Relaxed structures: P-31m SrSb2O6(11-20) on R-3c Al2O3(01-12)

1 cell of SrSb2O6(11-20) on 2 of Al2O3(01-12), with [0001] along [01-1-1]; the film is strained by +3.7% and −4.4% in the plane and −0.6% along its normal. The learned potential PET-MAD placed the film on the substrate, for up to three pairs of terminations. DFT then relaxed up to 6 Å on each side of the interface, with the rest of the substrate held and the rest of the film rigid, and the same atoms of each slab alone.

The interface (40 Al, 102 O, 14 Sb and 7 Sr atoms), relaxed in r2SCAN+rVV10:
163
Lattice="0 5.1145 0 -9.4981 0 0 0 0 50.4" pbc="T T F"
O -6.357 1.017 7.599
O -1.608 1.017 7.599
O -5.515 3.575 7.601
O -0.766 3.575 7.601
Al -4.884 0.123 8.008
Al -0.135 0.123 8.008
Al -6.988 2.68 8.008
Al -2.239 2.68 8.008
O -8.568 1.597 8.514
O -3.819 1.597 8.514
O -8.053 4.154 8.514
O -3.304 4.154 8.514
Al -7.141 0.474 9.289
Al -2.392 0.474 9.289
Al -9.48 3.032 9.29
Al -4.731 3.032 9.29
O -6.388 2.291 9.739
O -1.639 2.291 9.739
O -5.484 4.849 9.739
O -0.735 4.849 9.739
O -7.86 0.562 11.015
O -3.111 0.562 11.015
O -8.762 3.118 11.016
O -4.013 3.118 11.016
Al -7.122 2.348 11.401
Al -2.373 2.348 11.401
Al -4.75 4.905 11.402
Al -0.001 4.905 11.402
O -5.669 1.233 12.109
O -0.92 1.233 12.109
O -6.203 3.791 12.109
O -1.454 3.791 12.109
Al -7.124 0.119 12.817
Al -2.375 0.119 12.817
Al -4.749 2.676 12.817
Al 0 2.676 12.817
O -7.851 1.909 13.172
O -3.102 1.909 13.172
O -8.771 4.466 13.172
O -4.022 4.466 13.172
O -6.396 0.206 14.518
O -1.647 0.206 14.518
O -5.476 2.763 14.518
O -0.727 2.763 14.518
Al -7.124 1.996 14.873
Al -2.375 1.996 14.873
Al -4.749 4.553 14.873
Al 0 4.553 14.873
O -8.578 0.881 15.581
O -3.829 0.881 15.581
O -8.044 3.438 15.581
O -3.295 3.438 15.581
Al -4.749 2.323 16.289
Al 0 2.323 16.289
Al -7.124 4.881 16.289
Al -2.375 4.881 16.289
O -6.396 1.556 16.644
O -1.647 1.556 16.644
O -5.476 4.114 16.644
O -0.727 4.114 16.644
O -8.771 2.411 17.99
O -4.022 2.411 17.99
O -7.851 4.968 17.99
O -3.102 4.968 17.99
Al -7.124 1.643 18.345
Al -2.375 1.643 18.345
Al -4.749 4.201 18.345
Al 0 4.201 18.345
O -5.666 0.534 19.036
O -6.199 3.082 19.036
O -0.924 0.523 19.062
O -1.456 3.083 19.05
Al -7.112 4.528 19.718
Al -4.746 1.971 19.782
Al -0.016 1.962 19.763
Al -2.383 4.528 19.782
O -7.867 1.205 20.129
O -8.755 3.755 20.091
O -3.095 1.204 20.169
O -4.016 3.754 20.154
O -6.391 4.596 21.37
O -5.478 2.038 21.456
O -0.735 2.087 21.487
O -1.634 4.532 21.453
Al -9.482 3.811 21.745
Al -7.128 1.302 21.826
Al -2.401 1.351 21.917
Al -4.743 3.838 21.892
O -8.616 0.089 22.557
O -3.848 0.186 22.635
O -8.117 2.726 22.566
O -3.317 2.779 22.701
Al -7.071 4.18 23.015
Al -2.299 4.279 23.191
Al -0.015 1.54 23.328
Al -4.904 1.643 23.352
O -6.489 0.743 23.517
O -1.614 0.781 23.492
O -5.612 3.369 23.542
O -0.903 3.321 23.941
O -8.839 1.605 25.026
O -4.635 1.503 25.129
Sb -0.582 2.778 25.907
Sr -6.815 0.538 26.04
O -2.064 1.484 26.047
Sb -3.62 2.616 26.232
O -2.208 3.978 26.344
O -8.731 4.05 26.733
O -5.021 3.922 26.845
O -0.259 1.98 27.741
O -4.041 1.827 27.942
O -6.89 2.028 28.014
Sr -2.056 0.467 28.488
Sb -8.454 3.151 28.557
Sb -5.361 3.132 28.654
O -6.901 4.334 29.062
O -3.948 4.24 29.537
O -0.284 4.271 29.544
O -8.626 2.142 30.272
O -5.168 2.16 30.353
O -2.116 2.091 30.586
Sr -6.863 0.627 31.213
Sb -3.678 3.183 31.211
Sb -0.547 3.185 31.212
O -2.109 4.275 31.84
O -8.666 4.277 32.193
O -5.047 4.276 32.194
O -3.927 2.093 32.856
O -0.308 2.092 32.857
O -6.865 2.091 33.213
Sr -2.114 0.627 33.84
Sb -8.427 3.183 33.838
Sb -5.296 3.185 33.839
O -6.858 4.275 34.467
O -3.917 4.277 34.82
O -0.298 4.276 34.821
O -8.676 2.093 35.483
O -5.057 2.092 35.484
O -2.116 2.091 35.84
Sr -6.863 0.627 36.467
Sb -3.678 3.183 36.464
Sb -0.547 3.185 36.466
O -2.109 4.275 37.093
O -8.666 4.277 37.447
O -5.047 4.276 37.447
O -3.932 2.091 38.112
O -0.289 2.095 38.112
O -6.86 2.08 38.504
Sb -8.424 3.189 39.102
Sb -5.293 3.187 39.102
Sr -2.11 0.764 39.155
O -6.859 4.283 39.757
O -3.93 4.399 39.937
O -0.289 4.397 39.939
O -8.764 2.186 40.799
O -4.954 2.19 40.802
O -2.109 2.312 41.32
Sb -3.673 3.555 41.682
Sb -0.545 3.553 41.682
Sr -6.858 0.514 41.834
O -2.109 4.673 42.19
O -8.714 4.255 42.772
O -5.002 4.252 42.776

The strained slab of P-31m SrSb2O6(11-20) alone (42 O, 14 Sb and 7 Sr atoms), relaxed in r2SCAN+rVV10:
63
Lattice="0 5.1145 0 -9.4981 0 0 0 0 32" pbc="T T F"
O -8.718 2.093 7.087
O -4.97 2.094 7.086
O -2.094 1.631 7.783
Sr -6.844 0.718 8.027
Sb -3.656 2.788 8.186
Sb -0.534 2.789 8.187
O -2.095 4.041 8.483
O -8.774 4.181 9.042
O -4.915 4.18 9.042
O -3.935 1.973 9.935
O -0.256 1.972 9.936
O -6.845 2.118 10.077
Sr -2.095 0.482 10.652
Sb -8.402 3.205 10.745
Sb -5.286 3.205 10.745
O -6.844 4.341 11.284
O -3.909 4.282 11.72
O -0.28 4.282 11.721
O -8.591 2.151 12.418
O -5.099 2.153 12.418
O -2.098 2.093 12.74
Sr -6.845 0.629 13.367
Sb -3.66 3.185 13.365
Sb -0.529 3.186 13.366
O -2.091 4.277 13.994
O -8.648 4.279 14.347
O -5.029 4.278 14.348
O -3.909 2.095 15.01
O -0.29 2.094 15.011
O -6.847 2.093 15.367
Sr -2.095 0.629 15.994
Sb -8.409 3.185 15.991
Sb -5.278 3.186 15.993
O -6.84 4.277 16.62
O -3.899 4.279 16.973
O -0.28 4.278 16.974
O -8.658 2.095 17.637
O -5.039 2.094 17.638
O -2.098 2.093 17.993
Sr -6.845 0.629 18.62
Sb -3.66 3.185 18.618
Sb -0.529 3.186 18.62
O -2.091 4.277 19.247
O -8.648 4.279 19.6
O -5.029 4.278 19.601
O -3.914 2.093 20.266
O -0.271 2.096 20.266
O -6.842 2.082 20.657
Sr -2.092 0.766 21.309
Sb -8.406 3.191 21.255
Sb -5.275 3.189 21.256
O -6.84 4.285 21.911
O -3.912 4.401 22.091
O -0.271 4.399 22.093
O -8.746 2.188 22.953
O -4.936 2.192 22.956
O -2.091 2.314 23.474
Sb -3.655 3.557 23.835
Sb -0.527 3.555 23.835
Sr -6.84 0.516 23.988
O -2.091 4.675 24.343
O -8.696 4.257 24.926
O -4.984 4.254 24.929
